Relaxed structures from a DFT study of these cases:
- Fe on Ga's site with added H near the interface of amorphous SiO2 on amorphous InGaZnO4 (model 2)
- Fe on Ga's site near the interface of amorphous SiO2 on amorphous InGaZnO4 (model 2)

They can include metastable forms and reference structures, such as a clean host or a free molecule. Learned potentials proposed many of the starting structures, and made any amorphous part.

A periodic cell (FeGa19HIn20O150Si35Zn20, charge +1, net moment 5 μB), relaxed in r2SCAN:
246
Lattice="11 0 0 0 11 0 0 0 26.7144" pbc="T T T"
In 8.393 5.769 0.073
In 10.985 9.041 0.065
Zn 9.026 1.168 0.235
O 6.986 1.448 0.174
O 3.531 9.057 0.157
O 7.251 3.944 0.543
Zn 10.737 3.52 0.601
O 6.712 6.895 0.736
Zn 5.879 0.147 0.94
O 6.791 9.47 0.904
O 9.736 10.557 1.006
Ga 2.542 10.52 1.099
Zn 2.66 7.57 1.232
O 9.733 7.829 1.309
Zn 2.363 2.55 1.7
O 3.951 6.244 1.685
O 4.224 0.062 1.789
O 9.564 2.421 1.812
O 1.439 9.18 1.814
O 1.034 4.084 2.004
O 9.085 5.331 2.089
O 1.618 0.854 2.157
Zn 10.709 6.561 2.332
In 8.483 9.245 2.266
Zn 10.565 0.726 2.449
In 7.9 3.439 2.586
In 5.718 6.665 2.574
O 3.503 3.313 2.993
O 1.476 6.835 2.953
In 2.823 5.242 3.165
O 6.617 2.019 3.402
O 7.46 7.65 3.445
Ga 4.559 10.261 3.449
O 6.755 5.077 3.631
Ga 1.613 8.594 3.632
O 8.936 10.825 3.564
O 3.523 8.757 3.705
In 0.053 3.6 3.761
Ga 8.493 6.002 3.81
O 6.359 10.194 3.751
Zn 4.814 2.383 3.987
Zn 1.917 0.816 4.224
O 0.178 1.646 4.285
Ga 7.365 0.662 4.44
O 9.156 4.069 4.41
O 4.423 6.246 4.412
O 10.052 6.75 4.439
O 3.846 0.625 4.479
O 0.906 10.014 4.621
O 1.542 4.632 5.08
Zn 6.871 8.696 5.098
Zn 10.092 0.114 5.162
Ga 5.734 5.155 5.302
Ga 3.704 7.714 5.437
O 4.604 3.624 5.615
O 1.777 7.781 5.553
O 8.622 1.339 5.693
O 5.007 9.018 5.956
Ga 2.776 3.627 6.124
In 0.257 6.319 6.1
O 6.63 6.767 6.097
O 8.273 9.558 6.13
O 6.165 0.927 6.223
O 2.419 1.804 6.35
In 9.068 3.244 6.416
O 7.069 4.259 6.386
In 4.271 0.057 6.491
Ga 1.066 9.473 6.463
O 10.984 10.977 6.944
O 3.965 6.687 7.024
Zn 6.068 2.697 7.074
O 9.571 5.308 7.126
Ga 7.786 5.86 7.211
Zn 7.84 0.403 7.316
O 2.661 9.89 7.27
Ga 0.911 1.471 7.427
O 10.908 3.009 7.453
Zn 5.54 7.772 7.48
O 10.835 8.323 7.459
Ga 9.013 8.832 7.604
O 2.834 4.13 7.891
O 8.05 2.353 8.161
O 1.058 6.099 8.182
Ga 2.95 5.977 8.345
O 8.171 7.349 8.371
O 4.39 0.608 8.575
H 7.239 4.204 8.749
Zn 0.051 4.485 8.698
Zn 3.358 2.464 8.768
O 8.324 10.113 8.807
O 5.483 2.995 8.881
O 7.12 5.143 8.993
O 1.694 1.442 9.116
O 5.385 8.741 9.057
Ga 0.638 7.829 9.221
In 3.505 9.723 9.18
O 2.538 7.788 9.554
O 4.108 5.806 9.823
Ga 8.737 6.141 9.803
Ga 8.624 2.622 9.865
Fe 5.313 4.423 10.104
O 0.456 9.57 10.062
Zn 9.768 10.518 10.066
O 9.966 1.445 10.208
O 9.457 4.362 10.159
O 10.32 7.056 10.233
In 5.318 1.316 10.348
In 6.963 8.9 10.353
Ga 0.682 1.971 10.524
O 3.908 2.97 10.742
O 1.014 3.805 10.81
O 7.332 2.134 11.122
Ga 3.668 7.12 11.144
O 3.471 10.646 11.061
O 7.853 7.048 11.151
O 6.06 10.624 11.311
O 8.66 9.69 11.555
Ga 2.678 3.948 11.663
In 1.551 10.117 11.742
O 5.884 4.733 11.843
Zn 10.543 4.661 11.938
O 5.303 7.89 11.864
O 0.97 1.125 12.107
In 9.652 7.928 12.246
O 2.957 5.707 12.252
O 2.704 8.293 12.29
In 7.557 0.352 12.517
Zn 6.958 3.387 12.717
O 10.786 6.299 12.844
In 6.686 6.42 12.797
In 4.375 9.679 12.771
Zn 1.468 7.046 13.2
O 0.302 9.067 13.296
O 2.623 3.388 13.403
O 6.175 1.861 13.516
O 8.129 4.744 13.518
O 10.367 3.46 13.619
O 9.004 0.723 13.827
O 8.163 7.587 13.824
O 2.449 10.494 13.806
In 0.967 2.09 13.916
O 5.657 10.495 14.166
In 3.484 5.059 14.269
O 5.279 6.229 14.416
Si 1.142 9.851 14.486
Si 9.201 4.101 14.588
Si 5.622 1.002 14.785
O 0.18 0.077 14.993
O 2.19 6.496 15.08
Si 9.534 10.993 15.138
O 4.154 1.506 15.256
O 8.97 9.506 15.323
O 8.303 3.034 15.421
Si 8.175 8.114 15.358
O 4.031 8.247 15.617
O 1.662 2.506 15.741
Si 5.303 7.245 15.718
O 1.433 8.901 15.749
O 9.876 5.014 15.764
O 6.609 8.154 15.798
O 6.613 1.157 16.068
Si 2.529 7.763 16.06
Si 3.182 2.412 16.162
O 3.912 3.976 16.154
O 9.206 0.803 16.485
Si 8.002 1.873 16.504
O 8.886 7.239 16.49
O 5.101 6.227 16.96
Si 9.414 5.843 17.088
Si 4.668 4.747 17.438
O 2.555 7.516 17.637
O 3.18 1.952 17.692
O 5.935 3.893 17.868
O 8.242 5.084 17.904
O 8.004 2.442 18.009
O 10.568 6.18 18.166
O 0.756 0.783 18.416
Si 7.417 3.846 18.53
O 3.637 4.831 18.648
Si 2.023 1.772 18.806
Si 2.583 7.921 19.208
O 1.401 3.19 19.265
O 9.868 9.779 19.263
O 2.999 9.458 19.465
Si 10.859 0.053 19.572
Si 10.86 6.554 19.727
O 1.135 7.536 19.789
O 2.893 1.083 19.989
O 3.657 7.041 20.013
O 7.387 3.876 20.137
Si 3.801 5.449 20.151
O 9.932 1.14 20.361
O 9.689 7.43 20.444
O 0.128 5.151 20.514
Si 2.561 10.603 20.54
Si 9.291 8.994 20.612
O 0.964 10.504 20.636
Si 1.261 3.995 20.665
O 5.264 5.229 20.718
O 2.659 4.74 21.034
O 7.699 9.055 20.971
Si 6.502 4.452 21.373
Si 9.396 0.595 21.802
O 0.99 2.869 21.794
O 9.823 9.982 21.844
O 7.774 0.546 21.904
O 3.19 10.477 21.993
O 7.346 5.489 22.246
Si 7.241 10.02 22.227
O 5.884 3.252 22.258
O 5.65 9.885 22.323
O 10.041 1.521 22.954
Si 4.402 10.617 23.028
Si 0.464 2.269 23.189
O 4.872 1.115 23.391
O 9.618 4.984 23.403
O 8.827 7.406 23.373
Si 8.262 5.883 23.514
Si 5.314 2.639 23.619
O 7.838 9.732 23.718
O 1.389 1.221 24.035
O 3.962 3.38 24.19
O 0.478 3.485 24.241
O 0.935 6.017 24.286
Si 8.873 8.671 24.384
O 3.897 9.929 24.391
Si 10.777 4.899 24.498
O 6.464 2.818 24.764
O 3.207 7.361 24.816
O 10.306 9.188 24.845
O 7.547 5.633 24.914
Si 2.049 6.383 25.401
Si 4.001 8.666 25.378
O 5.581 8.316 25.454
Si 1.209 1.272 25.658
Si 3.468 3.536 25.719
O 8.168 8.176 25.794
O 2.749 4.968 25.924
O 10.232 4.916 26.051
O 10.79 1.836 26.207
O 2.386 2.368 26.261
O 1.532 10.812 26.268
Si 6.369 2.907 26.381
Si 6.742 8.242 26.542
O 1.292 7.152 26.608
O 4.763 3.188 26.681

A periodic cell (FeGa19HIn20O150Si35Zn20, charge +1, net moment 5 μB), relaxed in r2SCAN:
246
Lattice="11 0 0 0 11 0 0 0 26.7144" pbc="T T T"
In 10.999 9.035 0.045
In 8.402 5.781 0.069
Zn 9.029 1.163 0.224
O 6.991 1.45 0.171
O 3.538 9.046 0.157
O 7.256 3.949 0.534
Zn 10.739 3.517 0.596
O 6.716 6.902 0.733
O 6.798 9.477 0.894
Zn 5.887 0.157 0.956
O 9.746 10.547 0.978
Ga 2.551 10.51 1.094
Zn 2.668 7.556 1.229
O 9.745 7.814 1.282
Zn 2.371 2.549 1.693
O 3.96 6.233 1.69
O 4.226 0.059 1.794
O 9.567 2.414 1.805
O 1.449 9.171 1.813
O 1.038 4.08 1.996
O 1.618 0.849 2.14
O 9.09 5.333 2.079
In 8.499 9.233 2.239
Zn 10.724 6.553 2.315
Zn 10.569 0.719 2.429
In 7.905 3.444 2.571
In 5.726 6.666 2.574
O 3.505 3.301 2.996
O 1.489 6.824 2.952
In 2.842 5.235 3.18
O 6.614 2.021 3.374
O 7.47 7.654 3.436
Ga 4.566 10.272 3.46
O 8.957 10.818 3.527
O 6.765 5.079 3.627
Ga 1.633 8.583 3.629
O 3.541 8.759 3.707
O 6.369 10.202 3.739
In 0.068 3.588 3.756
Ga 8.502 6.003 3.803
Zn 4.825 2.392 4.012
Zn 1.927 0.8 4.19
O 0.201 1.638 4.287
Ga 7.382 0.665 4.396
O 9.17 4.077 4.389
O 4.443 6.256 4.419
O 10.06 6.77 4.41
O 3.843 0.628 4.493
O 0.926 10.004 4.619
Zn 10.101 0.098 5.144
O 1.55 4.628 5.081
Zn 6.894 8.699 5.083
Ga 5.752 5.151 5.307
Ga 3.737 7.73 5.438
O 8.628 1.338 5.635
O 4.596 3.645 5.607
O 1.809 7.773 5.551
O 5.039 9.034 5.956
Ga 2.786 3.622 6.131
In 0.259 6.33 6.061
O 6.667 6.749 6.105
O 8.309 9.584 6.085
O 6.159 0.948 6.234
O 2.451 1.803 6.408
In 9.053 3.238 6.379
O 7.073 4.242 6.382
In 4.268 0.094 6.522
Ga 1.101 9.479 6.461
O -0.001 10.974 6.933
O 4.005 6.714 7.042
O 9.587 5.309 7.091
Zn 6.152 2.692 7.17
Zn 7.846 0.394 7.27
Ga 7.783 5.815 7.267
O 2.695 9.854 7.292
Ga 0.899 1.48 7.43
O 10.893 3.011 7.412
O 10.874 8.333 7.442
Zn 5.614 7.791 7.46
Ga 9.062 8.853 7.55
O 2.816 4.152 7.896
O 8.062 2.28 8.109
O 1.036 6.118 8.166
Ga 2.916 6.004 8.278
O 8.223 7.41 8.33
O 4.376 0.603 8.623
Zn 10.936 4.529 8.613
Zn 3.313 2.471 8.799
O 8.374 10.129 8.769
O 5.438 3.011 8.923
O 7.237 5.258 9.02
O 1.632 1.456 9.134
O 5.41 8.693 9.074
Ga 0.647 7.819 9.219
In 3.544 9.688 9.199
O 2.595 7.673 9.584
Ga 8.584 2.697 9.796
O 4.13 5.624 9.804
Ga 8.723 6.211 9.808
Fe 5.84 4.506 9.934
O 0.537 9.578 10.016
Zn 9.846 10.552 9.994
O 9.48 4.393 10.135
H 3.729 4.789 10.119
O 9.903 1.484 10.229
O 10.324 7.092 10.253
In 7.054 8.99 10.262
In 5.238 1.344 10.428
Ga 0.625 1.992 10.546
O 3.764 2.872 10.767
O 0.985 3.789 10.915
O 7.305 2.212 11.087
O 3.479 10.58 11.093
Ga 3.6 7.087 11.215
O 7.845 7.147 11.16
O 6.096 10.637 11.294
O 8.735 9.758 11.507
Ga 2.621 3.801 11.795
O 5.937 4.752 11.774
In 1.537 10.128 11.764
Zn 10.513 4.677 11.936
O 5.214 7.838 11.888
O 0.942 1.129 12.13
O 2.956 5.62 12.24
In 9.623 7.965 12.261
O 2.622 8.253 12.332
In 7.634 0.43 12.412
Zn 6.92 3.402 12.745
In 6.668 6.445 12.78
In 4.354 9.628 12.807
O 10.716 6.304 12.872
Zn 1.385 7.046 13.253
O 0.257 9.076 13.314
O 6.158 1.826 13.473
O 2.587 3.367 13.544
O 8.091 4.769 13.529
O 10.323 3.467 13.634
O 8.99 0.743 13.831
O 8.12 7.626 13.827
O 2.417 10.479 13.821
In 0.883 2.072 13.968
O 5.588 10.47 14.197
In 3.462 5.082 14.297
O 5.267 6.224 14.419
Si 1.107 9.849 14.503
Si 9.162 4.121 14.596
Si 5.596 0.988 14.762
O 0.145 0.072 15.013
Si 9.496 0.006 15.146
O 2.143 6.494 15.098
O 4.142 1.532 15.24
O 8.92 9.528 15.346
O 8.248 3.058 15.419
Si 8.136 8.13 15.368
O 3.996 8.236 15.601
Si 5.274 7.24 15.722
O 1.613 2.432 15.796
O 9.85 5.02 15.773
O 6.575 8.152 15.822
O 1.396 8.896 15.764
O 6.591 1.155 16.043
Si 2.498 7.765 16.072
Si 3.151 2.4 16.162
O 3.856 3.981 16.17
O 9.183 0.836 16.483
Si 7.963 1.888 16.497
O 8.866 7.25 16.485
O 5.052 6.225 16.961
Si 9.385 5.855 17.092
Si 4.624 4.745 17.447
O 2.543 7.523 17.648
O 3.189 1.947 17.698
O 5.901 3.902 17.866
O 8.206 5.099 17.901
O 7.963 2.452 18.004
O 10.542 6.187 18.168
O 0.755 0.779 18.422
Si 7.384 3.858 18.525
O 3.61 4.836 18.669
Si 2.024 1.771 18.805
Si 2.566 7.924 19.221
O 1.399 3.188 19.264
O 9.868 9.777 19.265
O 2.982 9.46 19.474
Si 10.855 0.054 19.578
Si 10.842 6.551 19.73
O 1.118 7.533 19.793
O 2.89 1.086 19.994
O 3.64 7.046 20.029
O 7.363 3.887 20.131
Si 3.78 5.454 20.17
O 9.92 1.139 20.361
O 9.673 7.428 20.448
O 0.11 5.144 20.506
Si 2.552 10.608 20.549
Si 9.281 8.995 20.611
Si 1.246 3.991 20.664
O 5.243 5.234 20.739
O 0.955 10.513 20.65
O 7.688 9.059 20.966
O 2.635 4.744 21.05
Si 6.488 4.454 21.376
Si 9.386 0.595 21.803
O 0.973 2.862 21.788
O 9.812 9.982 21.845
O 7.764 0.547 21.904
O 3.184 10.48 22
O 7.34 5.485 22.247
Si 7.233 10.02 22.226
O 5.881 3.245 22.255
O 5.643 9.88 22.324
O 10.033 1.516 22.958
Si 4.399 10.615 23.032
Si 0.457 2.264 23.187
O 4.874 1.11 23.398
O 9.619 4.987 23.398
O 8.821 7.407 23.363
Si 8.261 5.883 23.511
Si 5.316 2.635 23.619
O 7.834 9.733 23.715
O 1.387 1.217 24.03
O 3.964 3.379 24.187
O 0.476 3.481 24.236
O 0.94 6.012 24.281
Si 8.873 8.671 24.375
O 3.892 9.927 24.394
Si 10.779 4.898 24.493
O 6.468 2.819 24.76
O 3.212 7.355 24.811
O 10.311 9.182 24.828
O 7.551 5.635 24.913
Si 2.054 6.378 25.395
O 5.585 8.315 25.445
Si 4.005 8.66 25.376
Si 1.215 1.266 25.654
Si 3.472 3.532 25.716
O 8.171 8.178 25.787
O 2.752 4.963 25.922
O 10.236 4.915 26.046
O 10.797 1.831 26.204
O 2.393 2.362 26.255
O 1.541 10.804 26.26
Si 6.375 2.909 26.378
Si 6.744 8.246 26.535
O 1.3 7.149 26.603
O 4.768 3.187 26.678

A periodic cell (FeGa19HIn20O150Si35Zn20, charge +1, net moment 5 μB), relaxed in r2SCAN:
246
Lattice="11 0 0 0 11 0 0 0 26.7144" pbc="T T T"
In 8.407 5.788 0.098
In 10.993 9.018 0.063
Zn 9.037 1.152 0.237
O 6.999 1.452 0.162
O 3.522 9.035 0.153
O 7.253 3.949 0.549
Zn 10.74 3.51 0.604
O 6.703 6.898 0.753
Zn 5.89 0.165 0.943
O 6.783 9.472 0.914
O 9.743 10.533 1.001
Ga 2.545 10.5 1.098
Zn 2.663 7.543 1.234
O 9.725 7.793 1.293
Zn 2.37 2.527 1.712
O 3.946 6.217 1.712
O 4.234 0.036 1.784
O 9.567 2.408 1.82
O 1.45 9.155 1.823
O 1.036 4.057 2.012
O 9.081 5.315 2.111
O 1.629 0.829 2.162
In 8.48 9.214 2.258
Zn 10.573 0.697 2.443
Zn 10.696 6.56 2.369
In 7.889 3.422 2.58
In 5.711 6.642 2.598
O 3.501 3.283 3.02
O 1.473 6.815 2.967
In 2.808 5.211 3.182
O 6.61 1.982 3.374
Ga 4.564 10.229 3.438
O 7.458 7.62 3.457
O 8.935 10.791 3.548
O 6.741 5.047 3.649
Ga 1.654 8.568 3.642
O 3.555 8.714 3.723
In 0.025 3.561 3.751
Ga 8.483 5.968 3.841
O 6.355 10.16 3.787
Zn 4.822 2.353 4.018
Zn 1.919 0.798 4.246
O 0.162 1.604 4.268
Ga 7.368 0.639 4.423
O 9.137 4.052 4.418
O 10.044 6.738 4.448
O 3.856 0.584 4.483
O 4.41 6.201 4.456
O 0.933 9.976 4.634
Zn 10.085 0.066 5.149
O 1.513 4.603 5.074
Zn 6.884 8.65 5.115
Ga 5.731 5.108 5.329
Ga 3.718 7.646 5.5
O 4.586 3.586 5.634
O 1.811 7.74 5.582
O 8.624 1.317 5.664
O 5.02 8.948 5.997
Ga 2.753 3.575 6.086
In 0.248 6.302 6.104
O 6.649 6.714 6.12
O 8.29 9.554 6.112
O 6.158 0.936 6.235
O 2.359 1.76 6.294
In 9.014 3.22 6.415
O 7.042 4.214 6.424
Ga 1.094 9.449 6.473
In 4.309 10.992 6.475
O 10.97 10.931 6.936
O 9.557 5.284 7.135
O 3.994 6.607 7.128
Zn 6.089 2.684 7.211
Zn 7.836 0.367 7.28
Ga 7.751 5.793 7.306
O 2.685 9.866 7.293
Ga 0.864 1.454 7.395
O 10.834 2.968 7.466
Zn 5.589 7.714 7.51
O 10.869 8.295 7.453
Ga 9.06 8.837 7.577
O 2.762 4.032 7.865
O 7.966 2.256 8.154
O 1.058 6.084 8.192
Ga 2.923 5.843 8.382
O 8.204 7.399 8.356
O 4.44 0.589 8.555
Zn 3.342 2.366 8.714
Zn 10.98 4.499 8.659
O 8.364 10.12 8.79
O 5.32 3.064 8.992
O 1.658 1.411 9.075
O 7.131 5.284 9.056
O 5.406 8.7 9.075
Ga 0.652 7.798 9.233
In 3.538 9.694 9.193
O 2.587 7.728 9.599
Ga 8.595 2.698 9.804
Ga 8.699 6.182 9.818
Fe 5.623 4.664 9.932
O 3.821 5.43 10.029
O 0.484 9.562 10.025
Zn 9.821 10.578 10.023
O 9.457 4.389 10.148
O 9.954 1.516 10.181
O 10.32 7.05 10.25
In 5.464 1.314 10.264
In 7.049 8.94 10.281
Ga 0.669 2.066 10.455
O 1.07 3.892 10.727
O 3.67 2.491 10.907
O 7.34 2.157 11.09
O 3.469 10.637 11.053
Ga 3.592 7.142 11.194
O 7.851 7.118 11.181
O 6.095 10.611 11.281
H 3.187 1.818 11.425
Ga 2.799 4.165 11.467
O 8.719 9.745 11.525
In 1.531 10.145 11.728
O 5.848 4.734 11.781
Zn 10.6 4.741 11.882
O 5.238 7.854 11.859
O 1.048 1.199 12.017
O 2.878 5.826 12.344
In 9.642 7.97 12.261
O 2.662 8.364 12.333
In 7.584 0.363 12.497
Zn 6.942 3.408 12.683
In 6.658 6.434 12.79
In 4.368 9.683 12.765
O 10.766 6.345 12.869
O 2.689 3.451 13.217
Zn 1.433 7.113 13.272
O 0.284 9.141 13.306
O 6.185 1.867 13.474
O 8.101 4.767 13.488
O 10.376 3.521 13.566
O 9.019 0.759 13.808
In 1.024 2.191 13.809
O 8.141 7.617 13.821
O 2.434 10.591 13.788
O 5.648 10.515 14.15
In 3.432 5.062 14.278
O 5.266 6.225 14.42
Si 9.201 4.14 14.544
Si 1.146 9.927 14.483
Si 5.624 1.029 14.754
O 0.185 0.142 15.005
Si 9.542 0.033 15.126
O 2.167 6.517 15.12
O 4.157 1.55 15.215
O 8.962 9.546 15.299
O 8.323 3.058 15.383
Si 8.168 8.151 15.352
O 1.701 2.654 15.627
O 4.031 8.265 15.599
O 9.858 5.059 15.729
Si 5.3 7.257 15.709
O 1.457 8.956 15.728
O 6.603 8.173 15.796
O 6.606 1.206 16.039
Si 3.187 2.454 16.125
Si 2.53 7.802 16.064
O 3.934 4.003 16.153
O 9.19 0.828 16.476
Si 8.002 1.914 16.477
O 8.895 7.285 16.485
O 5.097 6.261 16.969
Si 9.411 5.878 17.066
Si 4.671 4.78 17.44
O 3.118 1.944 17.633
O 2.558 7.569 17.642
O 5.934 3.926 17.879
O 8.237 5.123 17.887
O 8.007 2.485 17.982
O 10.57 6.194 18.149
O 0.73 0.789 18.406
Si 7.423 3.884 18.522
O 3.628 4.845 18.643
Si 1.999 1.777 18.783
Si 2.581 7.936 19.221
O 1.387 3.194 19.255
O 9.867 9.777 19.264
O 3.001 9.468 19.494
Si 10.845 0.06 19.572
Si 10.856 6.558 19.714
O 1.131 7.541 19.789
O 2.893 1.097 19.951
O 3.652 7.044 20.018
O 7.397 3.906 20.131
Si 3.792 5.451 20.151
O 9.91 1.141 20.359
O 9.682 7.428 20.435
O 0.118 5.153 20.499
Si 2.559 10.632 20.541
Si 9.285 8.991 20.61
O 0.961 10.535 20.639
Si 1.249 3.995 20.658
O 5.254 5.222 20.721
O 2.647 4.738 21.028
O 7.694 9.051 20.972
Si 6.498 4.451 21.373
Si 9.386 0.592 21.803
O 0.978 2.87 21.789
O 9.819 9.98 21.842
O 7.765 0.54 21.908
O 3.191 10.537 21.996
O 5.887 3.236 22.246
Si 7.233 10.013 22.229
O 7.325 5.481 22.27
O 5.641 9.877 22.321
O 10.037 1.515 22.954
Si 4.404 10.621 23.034
Si 0.459 2.264 23.186
O 4.902 1.103 23.423
O 9.607 4.979 23.413
O 8.813 7.401 23.38
Si 8.251 5.879 23.532
Si 5.328 2.638 23.62
O 7.832 9.729 23.72
O 1.386 1.217 24.033
O 3.97 3.373 24.187
O 0.47 3.477 24.242
O 0.931 6.005 24.287
Si 8.863 8.666 24.391
O 3.884 9.914 24.383
Si 10.77 4.891 24.504
O 6.479 2.839 24.758
O 3.208 7.346 24.808
O 10.301 9.175 24.847
O 7.551 5.638 24.94
Si 2.05 6.369 25.396
Si 3.995 8.653 25.373
O 5.577 8.312 25.456
Si 1.214 1.261 25.657
Si 3.473 3.524 25.716
O 8.157 8.183 25.804
O 2.753 4.955 25.921
O 10.232 4.908 26.059
O 10.797 1.825 26.212
O 2.394 2.355 26.258
O 1.535 10.8 26.267
Si 6.381 2.914 26.377
O 1.298 7.139 26.606
Si 6.73 8.24 26.552
O 4.771 3.179 26.676

A periodic cell (FeGa19HIn20O150Si35Zn20, charge +2, net moment 4 μB), relaxed in HSE06:
246
Lattice="11 0 0 0 11 0 0 0 26.7144" pbc="T T T"
In 8.22 5.617 0.011
O 1.302 6.942 0.095
O 3.569 9.148 0.117
In 10.94 9.165 0.117
Zn 8.924 1.18 0.217
O 6.908 1.365 0.176
Zn 10.655 3.45 0.601
O 7.183 3.858 0.587
O 6.65 6.836 0.732
Zn 5.809 0.042 0.932
O 6.788 9.415 0.896
O 9.681 10.619 1.022
Ga 2.529 10.578 1.102
Zn 2.778 7.696 1.194
O 9.893 7.947 1.462
Zn 2.307 2.645 1.716
Zn 10.998 6.353 1.659
O 4.188 0.056 1.847
O 9.455 2.42 1.786
O 3.908 6.326 1.787
O 1.521 9.162 1.805
O 0.911 4.16 1.978
O 9.092 5.412 2.046
O 1.572 0.909 2.106
In 8.5 9.295 2.259
Zn 10.469 0.806 2.482
In 5.713 6.699 2.615
In 7.922 3.496 2.696
O 3.373 3.406 3.08
O 1.226 6.769 3.165
In 2.801 5.372 3.289
O 7.45 7.757 3.358
O 6.581 2.123 3.475
Ga 4.508 10.29 3.532
Ga 1.573 8.547 3.626
O 8.896 10.869 3.586
O 6.811 5.175 3.664
Ga 8.53 6.184 3.662
In 0.133 3.631 3.832
O 3.481 8.769 3.763
O 6.31 10.267 3.797
Zn 4.753 2.467 4.011
Zn 1.873 0.725 4.115
O 0.208 1.661 4.287
O 9.239 4.064 4.42
O 3.774 0.678 4.513
Ga 7.324 0.736 4.467
O 4.432 6.306 4.458
O 0.881 9.966 4.609
Zn 6.864 8.787 5.108
Zn 10.058 0.147 5.197
O 1.56 4.66 5.159
O 9.435 6.763 5.17
Ga 5.79 5.272 5.375
Ga 3.732 7.773 5.518
O 1.799 7.79 5.646
O 8.599 1.39 5.704
O 4.659 3.735 5.654
O 6.645 6.911 6.002
O 4.974 9.111 6.019
O 6.127 1.014 6.249
Ga 2.843 3.692 6.199
In 0.337 6.344 6.215
O 8.256 9.635 6.194
In 9.12 3.246 6.483
O 7.2 4.489 6.499
Ga 1.096 9.492 6.482
In 4.25 0.167 6.551
O 2.583 1.872 6.57
Ga 8.275 6.135 6.601
O 0.04 0.002 6.911
Zn 6.186 2.796 7.097
O 4.035 6.709 7.084
O 9.804 5.196 7.224
Zn 7.797 0.392 7.337
O 2.661 9.993 7.34
Ga 0.984 1.437 7.491
O 10.906 2.898 7.548
Zn 5.656 7.779 7.505
O 10.858 8.375 7.49
Ga 9.034 8.842 7.628
O 2.645 4.202 7.946
O 7.948 2.328 8.145
O 8.232 7.215 8.169
O 1.121 6.217 8.285
H 6.92 4.819 8.398
Ga 3 6.019 8.406
O 5.192 3.448 8.638
O 4.475 0.704 8.703
Zn 3.337 2.484 8.733
Zn 0.235 4.459 8.674
O 8.334 10.06 8.854
O 5.446 8.786 9.068
O 1.701 1.438 9.209
In 3.572 9.737 9.205
O 6.96 5.076 9.337
Ga 0.656 7.881 9.272
O 2.601 7.853 9.627
Ga 8.692 6.158 9.721
Ga 8.509 2.733 9.833
O 4.069 5.734 9.914
Fe 5.383 4.364 10.091
O 0.489 9.625 10.096
Zn 9.78 10.56 10.082
O 9.417 4.408 10.152
O 10.233 7.171 10.184
O 9.848 1.521 10.251
In 6.964 8.951 10.421
Ga 0.589 1.997 10.531
In 5.084 1.173 10.659
O 4.052 3.038 10.765
O 1.032 3.82 10.767
O 7.181 2.178 11.06
O 7.821 7.093 11.1
O 3.52 10.656 11.128
Ga 3.656 7.124 11.191
O 6.086 10.574 11.472
Ga 2.695 4.009 11.615
O 8.687 9.74 11.575
O 5.818 4.766 11.778
In 1.562 10.153 11.782
Zn 10.5 4.69 11.884
O 5.271 7.88 11.913
O 0.919 1.146 12.104
In 9.63 7.947 12.21
O 2.911 5.736 12.28
O 2.693 8.324 12.332
In 7.644 0.443 12.457
Zn 6.849 3.383 12.72
O 10.768 6.33 12.765
In 6.674 6.436 12.77
In 4.34 9.605 12.912
Zn 1.416 7.089 13.234
O 2.61 3.392 13.334
O 0.285 9.071 13.31
O 6.11 1.8 13.465
O 8.034 4.726 13.493
O 10.318 3.509 13.581
O 9.008 0.783 13.833
O 8.158 7.566 13.794
O 2.395 10.524 13.82
In 0.921 2.145 13.884
In 3.409 5.055 14.279
O 5.522 10.478 14.297
O 5.25 6.171 14.391
Si 1.099 9.866 14.505
Si 9.141 4.117 14.556
Si 5.554 1.006 14.792
O 0.134 0.075 15.022
Si 9.492 0.006 15.136
O 2.131 6.494 15.083
O 4.105 1.587 15.227
Si 8.145 8.116 15.321
O 8.892 9.529 15.254
O 8.281 3.029 15.389
O 4.004 8.207 15.544
O 1.613 2.574 15.693
O 9.791 5.05 15.724
Si 5.275 7.204 15.678
O 6.577 8.113 15.739
O 1.427 8.911 15.753
Si 2.509 7.761 16.047
O 6.552 1.217 16.053
Si 3.119 2.45 16.148
O 3.834 4.012 16.167
O 9.129 0.789 16.485
Si 7.957 1.891 16.487
O 8.871 7.283 16.476
O 5.062 6.229 16.945
Si 9.359 5.869 17.065
Si 4.625 4.76 17.438
O 2.577 7.516 17.619
O 3.102 1.955 17.66
O 5.895 3.896 17.829
O 8.179 5.12 17.877
O 7.981 2.477 17.982
O 10.518 6.17 18.145
O 0.711 0.795 18.424
Si 7.371 3.87 18.497
O 3.629 4.839 18.674
Si 1.981 1.775 18.802
Si 2.573 7.915 19.189
O 1.375 3.187 19.286
O 9.851 9.783 19.272
O 2.975 9.454 19.437
Si 10.836 0.055 19.585
Si 10.837 6.548 19.698
O 1.121 7.516 19.737
O 2.878 1.08 19.956
O 3.637 7.048 20.021
O 7.32 3.882 20.101
Si 3.77 5.458 20.174
O 9.908 1.131 20.382
O 9.692 7.432 20.438
O 0.093 5.153 20.495
Si 2.552 10.601 20.506
Si 9.291 8.989 20.613
O 0.957 10.508 20.632
Si 1.226 4.006 20.671
O 5.21 5.222 20.786
O 2.613 4.76 21.044
O 7.707 9.029 20.988
Si 6.475 4.44 21.365
Si 9.383 0.579 21.818
O 0.95 2.905 21.822
O 7.766 0.51 21.948
O 9.82 9.973 21.853
O 3.216 10.481 21.943
O 7.363 5.476 22.194
O 5.908 3.237 22.283
O 5.668 9.828 22.33
Si 7.257 9.976 22.251
O 10.015 1.519 22.966
Si 4.415 10.581 22.986
Si 0.427 2.277 23.199
O 4.9 1.064 23.386
O 9.588 4.951 23.439
O 8.832 7.361 23.4
Si 8.233 5.853 23.488
Si 5.323 2.592 23.619
O 7.844 9.677 23.749
O 1.348 1.218 24.039
O 3.953 3.302 24.189
O 0.44 3.471 24.284
O 3.873 9.862 24.32
O 0.892 6 24.404
Si 8.869 8.613 24.417
Si 10.731 4.879 24.542
O 6.438 2.776 24.797
O 7.45 5.586 24.848
O 3.132 7.345 24.945
O 10.295 9.129 24.901
Si 3.998 8.657 25.356
Si 2.034 6.294 25.503
O 5.567 8.273 25.451
Si 1.154 1.26 25.653
Si 3.451 3.452 25.706
O 8.164 8.087 25.825
O 2.78 4.895 25.935
O 10.151 4.904 26.09
O 10.732 1.804 26.2
O 2.337 2.334 26.265
O 1.477 10.799 26.277
Si 6.311 2.823 26.41
Si 6.726 8.186 26.543
O 4.711 3.095 26.701
